Relaxed structures: F-43m CdTe(110) on I-42d CuGaS2(110)

4 cells of CdTe(110) on 3 of CuGaS2(110), with [001] along [1-11]; the film is strained by −0.4% and −1.8% in the plane and +1.3% along its normal. The learned potential PET-MAD placed the film on the substrate, for up to three pairs of terminations. DFT then relaxed up to 6 Å on each side of the interface, with the rest of the substrate held and the rest of the film rigid, and the same atoms of each slab alone.

The interface (40 Cd, 36 Cu, 36 Ga, 72 S and 40 Te atoms), relaxed in r2SCAN+rVV10:
224
Lattice="6.4373 0 0 0.2435 18.2918 0 0 0 57.6" pbc="T T F"
S 3.248 2.337 6.602
S 1.183 8.434 6.602
S 5.556 14.531 6.602
S 5.389 5.406 6.927
S 3.324 11.504 6.927
S 1.26 17.601 6.927
Ga 2.929 0.373 7.447
Ga 0.864 6.47 7.447
Ga 5.237 12.568 7.447
Cu 5.068 3.237 7.456
Cu 3.003 9.334 7.456
Cu 0.939 15.431 7.456
Cu 2.353 2.87 8.624
Cu 0.289 8.968 8.624
Cu 4.661 15.065 8.624
S 0.088 2.283 8.834
S 2.195 5.25 8.802
Ga 4.312 6.092 8.799
S 4.461 8.38 8.834
S 6.568 11.347 8.802
Ga 2.247 12.189 8.799
S 2.397 14.477 8.834
S 4.503 17.445 8.802
Ga 6.62 18.287 8.799
S 3.263 2.287 10.668
Ga 5.424 3.061 10.678
S 5.42 5.346 10.685
Cu 1.143 6.093 10.664
S 1.199 8.384 10.668
Ga 3.359 9.158 10.678
S 3.355 11.443 10.685
Cu 5.516 12.19 10.664
S 5.572 14.482 10.668
Ga 1.295 15.255 10.678
S 1.29 17.541 10.685
Cu 3.451 18.287 10.664
Cu 0 0 12.554
S 6.467 2.285 12.556
Ga 2.186 3.049 12.554
S 2.218 5.337 12.553
Cu 4.373 6.097 12.554
S 4.402 8.382 12.556
Ga 0.122 9.146 12.554
S 0.153 11.434 12.553
Cu 2.308 12.194 12.554
S 2.337 14.48 12.556
Ga 4.495 15.243 12.554
S 4.526 17.531 12.553
Ga 3.219 0 14.43
S 3.25 2.288 14.432
Cu 5.405 3.049 14.43
S 5.434 5.334 14.428
Ga 1.154 6.097 14.43
S 1.185 8.385 14.432
Cu 3.34 9.146 14.43
S 3.37 11.431 14.428
Ga 5.527 12.194 14.43
S 5.558 14.482 14.432
Cu 1.276 15.243 14.43
S 1.305 17.528 14.428
Ga 0 0 16.306
S 0.031 2.288 16.304
Cu 2.186 3.049 16.306
S 2.216 5.334 16.308
Ga 4.373 6.097 16.306
S 4.404 8.385 16.304
Cu 0.122 9.146 16.306
S 6.588 11.431 16.308
Ga 2.308 12.194 16.306
S 2.34 14.482 16.304
Cu 4.495 15.243 16.306
S 4.524 17.528 16.308
Cu 3.219 0 18.182
S 3.248 2.285 18.18
Ga 5.405 3.049 18.182
S 5.436 5.337 18.183
Cu 1.154 6.097 18.182
S 1.183 8.382 18.18
Ga 3.34 9.146 18.182
S 3.372 11.434 18.183
Cu 5.527 12.194 18.182
S 5.556 14.48 18.18
Ga 1.276 15.243 18.182
S 1.307 17.531 18.183
Cu 0 0 20.057
S 6.467 2.285 20.059
Ga 2.186 3.049 20.057
S 2.218 5.337 20.056
Cu 4.373 6.097 20.057
S 4.402 8.382 20.059
Ga 0.122 9.146 20.057
S 0.153 11.434 20.056
Cu 2.308 12.194 20.057
S 2.337 14.48 20.059
Ga 4.495 15.243 20.057
S 4.526 17.531 20.056
Ga 3.219 0 21.933
S 3.25 2.288 21.935
Cu 5.405 3.049 21.933
S 5.434 5.334 21.931
Ga 1.154 6.097 21.933
S 1.185 8.385 21.935
Cu 3.34 9.146 21.933
S 3.37 11.431 21.931
Ga 5.527 12.194 21.933
S 5.558 14.482 21.935
Cu 1.276 15.243 21.933
S 1.305 17.528 21.931
S 4.429 8.364 23.739
Ga 0.004 0.004 23.793
S 0.073 2.299 23.796
Cu 2.219 3.077 23.812
S 2.187 5.355 23.835
Ga 4.368 6.07 23.835
Cu 0.132 9.152 23.821
S 0.181 11.452 23.828
Ga 2.331 12.246 23.792
S 2.307 14.513 23.833
S 4.548 17.489 23.767
Cu 4.505 15.187 23.878
Cu 3.236 0.069 25.559
S 3.351 2.329 25.638
S 1.232 8.289 25.644
Ga 3.321 9.182 25.559
S 3.462 11.451 25.616
S 1.348 17.502 25.635
Ga 5.519 3.046 25.712
Ga 1.2 15.188 25.746
S 5.34 5.339 25.796
Cu 1.12 5.947 25.757
S 5.475 14.438 25.82
Cu 5.667 12.098 25.879
Ga 6.294 9.581 26.844
Cu 6.107 0.11 27.079
S 4.461 8.419 27.34
Cu 2.47 12.272 27.454
S 4.346 17.645 27.498
S 0.223 2.228 27.57
Ga 2.42 3.02 27.597
Cu 4.058 6.088 27.575
Ga 4.285 15.41 27.602
S 1.906 5.214 27.743
S 2.2 14.515 27.652
S 0.379 11.507 27.761
Cd 6.316 4.385 29.339
Te 3.627 11.209 29.687
Te 3.857 2.415 29.786
Cd 5.453 18.21 29.838
Te 4.468 6.359 30.129
Cd 5.923 12.644 30.071
Te 4.913 15.338 30.149
Cd 5.166 9.002 30.269
Cd 2.722 15.634 31.943
Te 1.013 17.924 31.94
Te 0.787 4.116 32.056
Cd 2.487 6.302 32.116
Te 0.921 8.715 32.06
Cd 2.412 1.884 32.163
Cd 2.539 10.956 32.228
Te 1.109 13.316 32.212
Te 4.067 1.904 34.42
Cd 5.737 4.172 34.421
Te 4.128 6.477 34.42
Cd 5.798 8.745 34.421
Te 4.189 11.05 34.42
Cd 5.859 13.318 34.421
Te 4.25 15.623 34.42
Cd 5.92 17.891 34.421
Cd 2.488 1.886 36.758
Te 0.879 4.191 36.758
Cd 2.549 6.459 36.758
Te 0.94 8.763 36.758
Cd 2.61 11.031 36.758
Te 1.001 13.336 36.758
Cd 2.671 15.604 36.758
Te 1.062 17.909 36.758
Te 4.067 1.904 39.096
Cd 5.737 4.172 39.096
Te 4.128 6.477 39.096
Cd 5.798 8.745 39.096
Te 4.189 11.05 39.096
Cd 5.859 13.318 39.096
Te 4.25 15.623 39.096
Cd 5.92 17.891 39.096
Cd 2.488 1.886 41.434
Te 0.879 4.191 41.434
Cd 2.549 6.459 41.434
Te 0.94 8.763 41.434
Cd 2.61 11.031 41.434
Te 1.001 13.336 41.434
Cd 2.671 15.604 41.434
Te 1.062 17.909 41.434
Te 4.067 1.904 43.771
Cd 5.737 4.172 43.772
Te 4.128 6.477 43.771
Cd 5.798 8.745 43.772
Te 4.189 11.05 43.771
Cd 5.859 13.318 43.772
Te 4.25 15.623 43.771
Cd 5.92 17.891 43.772
Cd 2.488 1.886 46.11
Te 0.879 4.191 46.109
Cd 2.549 6.459 46.11
Te 0.94 8.763 46.109
Cd 2.61 11.031 46.11
Te 1.001 13.336 46.109
Cd 2.671 15.604 46.11
Te 1.062 17.909 46.109
Te 4.132 1.887 48.389
Te 4.193 6.46 48.389
Te 4.254 11.033 48.389
Te 4.315 15.606 48.389
Cd 5.82 4.155 48.538
Cd 5.88 8.728 48.538
Cd 5.941 13.301 48.538
Cd 6.002 17.874 48.538
Cd 2.019 1.858 50.17
Cd 2.079 6.431 50.17
Cd 2.14 11.004 50.17
Cd 2.201 15.577 50.17
Te 0.728 4.164 50.995
Te 0.789 8.737 50.995
Te 0.85 13.31 50.995
Te 0.911 17.883 50.995

The strained slab of F-43m CdTe(110) alone (40 Cd and 40 Te atoms), relaxed in r2SCAN+rVV10:
80
Lattice="6.4373 0 0 0.2435 18.2918 0 0 0 34.56" pbc="T T F"
Te 3.925 1.917 6.55
Te 3.986 6.49 6.55
Te 4.046 11.063 6.55
Te 4.107 15.636 6.55
Cd 5.28 4.186 7.369
Cd 5.341 8.759 7.369
Cd 5.402 13.332 7.369
Cd 5.463 17.905 7.369
Cd 2.581 1.905 9.007
Cd 2.642 6.477 9.007
Cd 2.703 11.05 9.007
Cd 2.764 15.623 9.007
Te 0.952 4.207 9.155
Te 1.013 8.78 9.155
Te 1.074 13.353 9.155
Te 1.135 17.925 9.155
Te 4.076 1.907 11.435
Cd 5.747 4.175 11.436
Te 4.137 6.48 11.435
Cd 5.807 8.748 11.436
Te 4.198 11.053 11.435
Cd 5.868 13.321 11.436
Te 4.259 15.626 11.435
Cd 5.929 17.894 11.436
Cd 2.497 1.889 13.774
Te 0.888 4.193 13.773
Cd 2.558 6.461 13.774
Te 0.949 8.766 13.773
Cd 2.619 11.034 13.774
Te 1.01 13.339 13.773
Cd 2.68 15.607 13.774
Te 1.071 17.912 13.773
Te 4.076 1.907 16.111
Cd 5.747 4.175 16.111
Te 4.137 6.48 16.111
Cd 5.807 8.748 16.111
Te 4.198 11.053 16.111
Cd 5.868 13.321 16.111
Te 4.259 15.626 16.111
Cd 5.929 17.894 16.111
Cd 2.497 1.889 18.449
Te 0.888 4.193 18.449
Cd 2.558 6.461 18.449
Te 0.949 8.766 18.449
Cd 2.619 11.034 18.449
Te 1.01 13.339 18.449
Cd 2.68 15.607 18.449
Te 1.071 17.912 18.449
Te 4.076 1.907 20.787
Cd 5.747 4.175 20.787
Te 4.137 6.48 20.787
Cd 5.807 8.748 20.787
Te 4.198 11.053 20.787
Cd 5.868 13.321 20.787
Te 4.259 15.626 20.787
Cd 5.929 17.894 20.787
Cd 2.497 1.889 23.125
Te 0.888 4.193 23.124
Cd 2.558 6.461 23.125
Te 0.949 8.766 23.124
Cd 2.619 11.034 23.125
Te 1.01 13.339 23.124
Cd 2.68 15.607 23.125
Te 1.071 17.912 23.124
Te 4.141 1.89 25.404
Te 4.202 6.463 25.404
Te 4.263 11.036 25.404
Te 4.324 15.609 25.404
Cd 5.829 4.158 25.553
Cd 5.89 8.731 25.553
Cd 5.95 13.304 25.553
Cd 6.011 17.877 25.553
Cd 2.028 1.861 27.186
Cd 2.089 6.434 27.186
Cd 2.15 11.007 27.186
Cd 2.21 15.58 27.186
Te 0.737 4.167 28.01
Te 0.798 8.74 28.01
Te 0.859 13.313 28.01
Te 0.92 17.886 28.01
